Relaxed crystal structures

Gd (Fm-3m), relaxed in r2SCAN:
{"group": "Fm-3m", "cell": {"a": 5.077}, "sites": [["Gd", "4a", 0, 0, 0]]}
